Relaxed structures from a DFT study of interstitial F in amorphous In-Ga-Zn oxide (In:Ga:Zn = 1:3:6)

They can include metastable forms and reference structures, such as a clean host or a free molecule. Learned potentials proposed many of the starting structures, and made any amorphous part.

A periodic cell (FGa21In7O84Zn42, charge -1), relaxed in r2SCAN:
155
Lattice="12.3624 0 0 0 12.3624 0 0 0 12.3624" pbc="T T T"
Zn 10.518 8.315 0.045
O 4.195 10.81 0.103
Zn 11.283 3.081 0.259
Ga 6.601 3.826 0.409
In 2.896 8.105 0.495
Ga 5.591 9.688 0.676
O 8.699 8.389 0.757
Zn 10.626 12.213 0.766
Ga 1.153 0.851 0.936
O 7.512 2.305 0.877
O 7.38 5.443 0.922
O 2.476 3.544 1.045
Zn 6.34 0.682 1.131
Zn 8.469 10.347 1.127
Zn 3.483 5.206 1.18
O 6.693 11.076 1.192
O 0.039 11.749 1.181
Zn 9.963 5.518 1.369
O 12.047 5.487 1.449
O 9.996 3.611 1.549
O 2.836 0.686 1.582
O 5.15 4.181 1.591
O 0.144 2.175 1.735
O 4.545 8.569 1.716
O 11.617 8.678 1.7
O 2.071 9.854 1.676
Ga 3.309 11.278 1.655
Ga 0.392 7.139 1.856
O 9.233 0.416 1.967
O 2.347 6.578 2.024
Ga 0.298 10.156 2.036
Ga 8.917 2.285 2.081
Zn 3.921 2.431 2.098
Zn 0.932 4.154 2.1
Ga 6.194 5.508 2.548
Zn 8.522 7.889 2.634
O 5.557 1.362 2.864
O 6.766 7.201 3.041
O 9.598 6.324 3.189
O 8.815 9.81 3.159
O 4.271 11.11 3.194
Zn 4.196 9.204 3.541
Ga 0.068 2.083 3.647
O 7.225 4.346 3.563
O 0.378 7.221 3.766
O 8.544 2.103 3.912
Zn 2.37 6.649 3.935
O 12.275 10.371 3.856
In 9.085 0.048 3.994
O 3.631 3.013 4.019
O 0.469 3.843 3.951
O 4.851 5.806 3.994
Ga 5.224 0 4.138
Zn 6.628 2.574 4.085
O 1.31 0.871 4.297
O 10.964 1.245 4.344
Zn 10.438 9.541 4.263
Ga 8.449 5.398 4.413
Zn 7.447 9.976 4.534
Zn 11.129 6.441 4.599
O 7.011 11.926 4.635
O 2.747 8.465 4.67
O 5.746 9.134 4.729
Ga 5.937 7.213 4.811
Zn 0.802 8.904 4.752
Ga 2.83 1.633 5.039
Ga 4.005 4.503 5.036
Zn 12.049 12.024 5.014
O 10.074 11.181 5.298
Zn 9.9 2.683 5.395
O 9.793 4.649 5.395
O 2.54 5.537 5.449
O 10.408 8.1 5.541
O 4.162 0.503 5.564
O 7.509 6.501 5.568
O 6.554 2.183 5.971
In 0.906 4.368 6.004
F 11.833 2.853 6.336
O 2.164 2.681 6.402
O 11.972 5.978 6.441
O 4.892 7.481 6.401
Zn 7.18 0.442 6.5
Ga 3.001 8.303 6.506
O 7.807 9.418 6.473
Zn 8.654 7.684 6.562
O 0.83 9.073 6.716
O 4.641 4.315 6.798
In 5.697 9.521 6.974
Zn 9.386 10.485 7.038
O 12.271 12.142 6.956
O 3.586 9.924 7.141
O 9.425 2.28 7.234
Zn 10.268 5.192 7.189
Zn 0.875 1.437 7.391
Ga 6.019 3.206 7.354
In 11.528 7.855 7.482
O 5.928 11.59 7.506
Zn 4.381 6.091 7.622
O 8.637 12.167 7.604
Ga 0.317 10.56 7.802
Zn 4.353 0.349 7.89
Zn 10.423 0.733 7.917
O 9.683 6.933 8.028
O 2.784 7.227 7.979
O 7.365 4.238 8.126
O 10.943 9.856 8.166
O 1.187 4.33 8.25
O 2.56 1.104 8.387
Zn 2.793 3.062 8.37
Zn 1.369 6.163 8.57
O 5.387 2.08 8.694
Ga 8.839 3.217 8.653
O 11.969 1.837 8.856
Zn 7.307 11.421 8.889
O 10.19 4.468 9.052
O 5.471 8.922 9.059
In 3.416 9.813 9.21
Zn 12.012 3.706 9.319
O 1.335 10.605 9.333
O 5.042 5.96 9.43
O 12.357 7.171 9.378
O 8.462 9.939 9.499
Zn 6.924 5.397 9.558
O 3.974 11.725 9.735
O 10.457 12.127 9.721
Zn 9.787 6.34 9.946
Zn 2.167 0.072 9.962
Zn 7.19 8.661 10.002
Ga 10.192 10.304 10.039
O 8.149 2.356 10.13
O 3.132 3.635 10.218
O 7.876 6.808 10.345
Ga 6.241 2.008 10.357
O 6.867 0.08 10.476
Zn 11.885 0.91 10.511
Zn 4.701 7.618 10.517
Zn 0.734 8.58 10.574
Ga 4.377 4.807 10.73
O 2.892 8.547 10.77
In 8.87 0.567 10.994
O 6.074 3.971 10.987
O 11.344 9.322 11.018
O 0.086 3.951 11.284
Zn 5.003 12.096 11.277
O 1.292 1.105 11.433
Zn 1.882 3.109 11.557
Zn 12.266 5.843 11.738
O 6.114 8.47 11.736
O 10.36 6.361 11.844
O 10.605 1.427 11.902
O 3.996 6.155 11.934
O 5.288 1.536 11.953
O 9.434 11.138 12.004
Zn 7.504 7.085 12.278
O 0.926 7.439 12.303

A periodic cell (FGa21In7O84Zn42, charge -1), relaxed in HSE06:
155
Lattice="12.3624 0 0 0 12.3624 0 0 0 12.3624" pbc="T T T"
Zn 10.521 8.319 0.043
O 4.198 10.821 0.096
Zn 11.275 3.064 0.253
Ga 6.588 3.832 0.421
In 2.889 8.112 0.488
Ga 5.581 9.69 0.662
O 8.7 8.383 0.755
Zn 10.614 12.224 0.781
Ga 1.147 0.843 0.939
O 7.501 2.324 0.905
O 7.353 5.448 0.923
Zn 6.345 0.688 1.142
O 2.47 3.55 1.053
Zn 8.454 10.335 1.127
Zn 3.473 5.213 1.177
O 6.684 11.072 1.176
O 0.029 11.753 1.196
Zn 9.984 5.518 1.38
O 9.993 3.613 1.537
O 12.058 5.496 1.457
O 2.828 0.68 1.58
O 5.139 4.19 1.599
Ga 3.313 11.279 1.645
O 0.145 2.17 1.738
O 4.528 8.584 1.699
O 11.639 8.681 1.686
O 2.069 9.865 1.657
Ga 0.404 7.147 1.854
O 9.235 0.44 1.991
O 2.345 6.594 2.022
Ga 0.305 10.161 2.035
Ga 8.912 2.303 2.092
Zn 3.911 2.439 2.114
Zn 0.921 4.145 2.107
Ga 6.194 5.504 2.556
Zn 8.506 7.881 2.628
O 5.555 1.366 2.87
O 6.751 7.198 3.04
O 9.596 6.326 3.188
O 8.803 9.789 3.162
O 4.278 11.114 3.18
Zn 4.206 9.212 3.537
Ga 0.069 2.077 3.648
O 7.232 4.349 3.564
O 0.378 7.234 3.762
O 8.553 2.119 3.923
Zn 2.353 6.655 3.938
O 12.281 10.364 3.852
In 9.086 0.076 4.002
O 3.631 3.009 4.035
O 0.468 3.831 3.958
O 4.864 5.797 4.012
Ga 5.22 0.003 4.13
Zn 6.635 2.575 4.093
Zn 10.435 9.548 4.247
O 1.312 0.871 4.292
O 10.968 1.256 4.356
Ga 8.454 5.401 4.408
Zn 7.441 9.987 4.537
Zn 11.133 6.452 4.603
O 7.013 11.936 4.622
O 2.76 8.459 4.676
O 5.745 9.127 4.737
Ga 5.946 7.208 4.812
Zn 0.818 8.911 4.762
Ga 2.826 1.63 5.043
Ga 4.006 4.5 5.042
Zn 12.052 12.024 5.007
O 10.067 11.19 5.271
Zn 9.901 2.7 5.412
O 9.794 4.667 5.397
O 2.532 5.517 5.43
O 4.157 0.498 5.547
O 10.413 8.111 5.538
O 7.519 6.505 5.558
O 6.547 2.183 5.978
In 0.908 4.361 6.002
O 2.146 2.668 6.401
F 11.818 2.881 6.358
O 11.99 5.982 6.443
O 4.914 7.476 6.408
Zn 7.161 0.432 6.495
Ga 3.047 8.279 6.497
O 7.803 9.416 6.476
Zn 8.66 7.686 6.552
O 0.812 9.078 6.718
O 4.643 4.307 6.801
O 12.279 12.133 6.948
In 5.703 9.518 6.979
Zn 9.388 10.493 7.011
O 3.595 9.899 7.149
O 9.418 2.285 7.249
Zn 10.283 5.203 7.192
Zn 0.877 1.423 7.401
Ga 6.02 3.203 7.36
In 11.524 7.866 7.468
O 5.926 11.578 7.504
Zn 4.398 6.082 7.627
O 8.639 12.167 7.585
Ga 0.319 10.557 7.795
Zn 4.364 0.354 7.917
Zn 10.418 0.738 7.924
O 2.789 7.198 7.946
O 9.694 6.942 8.02
O 7.359 4.228 8.143
O 1.179 4.328 8.246
O 10.939 9.864 8.154
O 2.566 1.113 8.398
Zn 2.771 3.066 8.382
Zn 1.352 6.168 8.534
O 5.409 2.072 8.701
Ga 8.837 3.219 8.666
O 11.97 1.825 8.864
Zn 7.322 11.417 8.874
O 10.187 4.468 9.05
O 5.471 8.923 9.054
In 3.417 9.814 9.207
Zn 12.009 3.696 9.318
O -0.001 7.193 9.344
O 1.342 10.61 9.318
O 5.041 5.957 9.44
O 8.46 9.937 9.51
Zn 6.914 5.384 9.58
O 3.974 11.714 9.732
O 10.444 12.119 9.723
Zn 9.786 6.338 9.942
Zn 2.17 0.065 9.962
Zn 7.189 8.653 10
Ga 10.196 10.294 10.003
O 8.163 2.349 10.143
O 3.129 3.64 10.228
O 7.879 6.801 10.342
Ga 6.263 2.003 10.361
O 6.886 0.078 10.461
Zn 11.876 0.904 10.518
Zn 4.697 7.618 10.519
Zn 0.721 8.57 10.571
Ga 4.374 4.806 10.734
O 2.901 8.559 10.768
In 8.875 0.546 10.992
O 6.066 3.968 11
O 11.331 9.324 11.004
O 0.083 3.945 11.287
Zn 5.023 12.088 11.261
O 1.287 1.094 11.439
Zn 1.879 3.103 11.565
O 6.112 8.469 11.733
Zn 12.263 5.833 11.759
O 10.368 6.365 11.844
O 10.595 1.418 11.898
O 5.315 1.522 11.944
O 3.983 6.152 11.929
O 9.426 11.151 12.029
Zn 7.506 7.084 12.274
O 0.937 7.435 12.295
